Relaxed structures from a DFT study of these cases:
- an inhibitor layer of CF3C2H4SH (bound by CF3C2H4SH + NH2* → C3H4SF3* + NH3) on amorphous Si3N4 with 4.3 NH2 and 4.3 NH per nm²
- a full inhibitor layer of CF3C2H4SH (bound by CF3C2H4SH + NH2* → C3H4SF3* + NH3) on amorphous Si3N4 with 4.3 NH2 and 4.3 NH per nm²

They can include metastable forms and reference structures, such as a clean host or a free molecule. Learned potentials proposed many of the starting structures, and made any amorphous part.

A slab (H28N46Si31), relaxed in r2SCAN+rVV10 with the first 39 atoms held:
105
Lattice="10.7284 0 0 0.5929 10.8538 0 0 0 30" pbc="T T F"
H 2.188 4.547 6
H 5.754 2.33 6.18
H 10.494 4.261 6.169
H 3.997 7.335 6.398
H 6.981 8.052 6.417
H 3.483 2.948 6.589
H 6.258 10.457 6.727
H 5.228 4.859 6.786
Si 1.007 4.577 6.898
H 1.956 8.568 7.009
H 10.335 1.802 7.178
N 3.734 6.919 7.282
Si 5.192 1.868 7.478
N 3.711 2.662 7.536
N 8.811 6.255 7.483
H 2.967 10.382 7.474
N 5.474 0.144 7.553
H 8.732 0.884 7.606
H 11.187 8.916 7.608
N 0.959 6.191 7.706
Si 7.428 7.49 7.714
N 8.138 0.096 7.828
Si 4.791 5.75 7.882
Si 2.231 7.385 7.867
N 10.335 8.554 8.019
N 1.193 3.546 8.275
Si 10.277 6.88 8.401
N 3.258 10.443 8.433
Si 10.619 2.415 8.501
N 6.178 6.616 8.522
Si 6.697 0.455 8.707
N 6.376 2.136 8.839
Si 2.889 3.427 8.774
Si 9.291 9.658 8.783
Si 8.696 4.95 8.914
N 7.897 8.588 8.904
N 9.094 3.269 8.985
N 3.942 4.813 9.137
N 2.371 7.853 9.543
Si 2.26 0.794 9.616
N 0.538 1.137 9.562
Si 3.485 9.261 9.629
Si 7.496 3.029 9.837
N 9.803 5.96 9.787
N 7.274 4.74 9.891
N 3.076 2.261 9.997
N 4.979 8.626 10
Si 6.638 8.916 10.039
Si 6.424 6.199 10.215
N 7.1 10.53 10.344
N 9.643 10.518 10.317
Si 3.916 5.099 10.822
N 3.424 10.558 10.807
Si 10.523 0.268 10.898
Si 1.961 7.069 11.101
N 7.04 7.587 11.096
N 5.013 6.284 11.249
N 2.29 5.347 11.266
Si 10.04 5.742 11.449
N 7.787 2.46 11.458
Si 8.422 10.338 11.511
Si 3.652 2.448 11.621
N 4.629 3.793 11.597
Si 4.698 7.944 11.615
N 0.963 9.684 11.614
N 10.532 4.113 11.832
N 11.108 7.057 11.76
N 3.032 7.994 12.142
N 4.74 1.269 12.238
N 10.477 1.356 12.27
Si 9.434 2.775 12.274
Si 4.378 10.705 12.261
Si 1.469 4.262 12.397
Si 10.635 8.577 12.425
N 8.956 8.864 12.379
Si 6.447 1.776 12.541
H 5.076 4.027 12.477
N 8.727 6.021 12.511
Si 7.919 7.506 12.541
N 2.222 2.693 12.581
N 5.264 9.277 12.585
Si 2.144 9.367 12.84
N 7.383 0.392 12.898
Si 1.268 1.396 13.225
H 8.586 5.321 13.231
N 2.945 10.831 13.317
H 5.754 9.116 13.458
H 7.844 10.673 13.719
N 6.192 2.855 13.842
N 9.002 3.206 13.907
N 0.859 8.813 13.878
N 1.618 4.974 13.957
N 7.03 7.625 14.032
H 1.287 5.921 14.072
H 6.901 3.481 14.187
H 6.393 6.865 14.242
H 8.558 2.451 14.419
H 5.352 2.804 14.394
H 9.848 3.442 14.418
H 0.968 8.141 14.624
H 1.37 4.396 14.747
N 0.777 1.815 14.834
H 7.615 7.782 14.843
H 10.712 1.273 15.156
H 1.524 1.686 15.506

A slab (C9F9H34N43S3Si31), relaxed in r2SCAN+rVV10 with the first 39 atoms held:
129
Lattice="10.7284 0 0 0.5929 10.8538 0 0 0 30" pbc="T T F"
H 2.188 4.547 6
H 5.754 2.33 6.18
H 10.494 4.261 6.169
H 3.997 7.335 6.398
H 6.981 8.052 6.417
H 3.483 2.948 6.589
H 6.258 10.457 6.727
H 5.228 4.859 6.786
Si 1.007 4.577 6.898
H 1.956 8.568 7.009
H 10.335 1.802 7.178
N 3.734 6.919 7.282
Si 5.192 1.868 7.478
N 3.711 2.662 7.536
N 8.811 6.255 7.483
H 2.967 10.382 7.474
N 5.474 0.144 7.553
H 8.732 0.884 7.606
H 11.187 8.916 7.608
N 0.959 6.191 7.706
Si 7.428 7.49 7.714
N 8.138 0.096 7.828
Si 4.791 5.75 7.882
Si 2.231 7.385 7.867
N 10.335 8.554 8.019
N 1.193 3.546 8.275
Si 10.277 6.88 8.401
N 3.258 10.443 8.433
Si 10.619 2.415 8.501
N 6.178 6.616 8.522
Si 6.697 0.455 8.707
N 6.376 2.136 8.839
Si 2.889 3.427 8.774
Si 9.291 9.658 8.783
Si 8.696 4.95 8.914
N 7.897 8.588 8.904
N 9.094 3.269 8.985
N 3.942 4.813 9.137
N 2.371 7.853 9.543
Si 2.258 0.797 9.614
N 0.538 1.147 9.569
Si 3.484 9.261 9.633
Si 7.499 3.026 9.847
N 9.799 5.955 9.782
N 7.277 4.74 9.9
N 3.077 2.262 9.997
N 4.982 8.645 10.033
Si 6.643 8.916 10.04
Si 6.42 6.198 10.215
N 7.1 10.529 10.344
N 9.643 10.54 10.319
Si 3.927 5.091 10.824
N 3.419 10.562 10.802
Si 10.525 0.283 10.911
Si 1.961 7.065 11.096
N 7.039 7.585 11.093
N 5.005 6.287 11.232
N 2.299 5.337 11.279
Si 10.027 5.762 11.446
N 7.791 2.457 11.471
Si 8.421 10.343 11.512
Si 3.664 2.449 11.617
N 4.644 3.791 11.599
Si 4.698 7.937 11.633
N 0.955 9.69 11.606
N 11.096 7.073 11.701
N 10.501 4.121 11.825
N 3.03 7.98 12.143
N 4.738 1.26 12.231
Si 4.371 10.703 12.25
N 10.504 1.367 12.301
Si 9.429 2.763 12.307
Si 1.429 4.245 12.347
Si 10.63 8.573 12.404
N 8.949 8.856 12.354
H 5.115 4.005 12.475
Si 7.9 7.509 12.548
Si 6.45 1.766 12.561
N 2.223 2.714 12.573
N 8.751 6.048 12.551
N 5.263 9.27 12.628
Si 2.132 9.349 12.824
N 7.389 0.383 12.908
H 8.485 5.277 13.154
Si 1.31 1.394 13.268
N 2.929 10.812 13.295
H 5.307 9.131 13.635
H 7.821 10.644 13.713
N 6.172 2.871 13.832
N 9.013 3.209 13.931
N 0.866 8.755 13.856
H 6.932 3.41 14.22
S 1.255 5.125 14.31
H 9.815 3.594 14.426
H 3.517 4.303 14.411
S 6.74 7.465 14.375
H 8.685 2.431 14.494
H 5.439 2.677 14.498
H 1.024 7.975 14.483
H 3.456 6.07 14.584
C 2.989 5.131 14.889
H 9.821 6.985 14.891
H 7.915 5.534 15.27
S 1.022 1.857 15.355
H 1.33 10.287 15.434
C 7.812 6.58 15.56
F 4.001 0.198 15.693
C 9.172 7.237 15.73
F 3.639 9.098 15.657
H 9.084 8.324 15.781
C 0.91 0.214 16.173
F 5.313 4.411 16.382
C 3.001 4.963 16.402
C 3.912 10.166 16.447
H 7.24 6.615 16.488
H 2.667 3.96 16.672
H 10.741 0.273 16.79
H 2.335 5.682 16.884
F 4.779 6.458 16.86
C 4.369 5.178 16.985
C 9.874 6.791 16.98
F 10.011 5.453 17.052
F 11.122 7.32 17.051
C 2.673 10.731 17.092
F 4.774 9.73 17.39
H 2.391 0.742 17.681
H 2.345 9.96 17.795
F 9.226 7.178 18.096
F 4.406 4.88 18.295
